Relaxed crystal structures

Lu4HfN4 (I4/m), relaxed in r2SCAN:
{"group": "I4/m", "cell": {"a": 7.397, "c": 4.739}, "sites": [["Lu", "8h", 0.1915, 0.3927, 0], ["Hf", "2a", 0, 0, 0], ["N", "8h", 0.0948, 0.7097, 0]]}
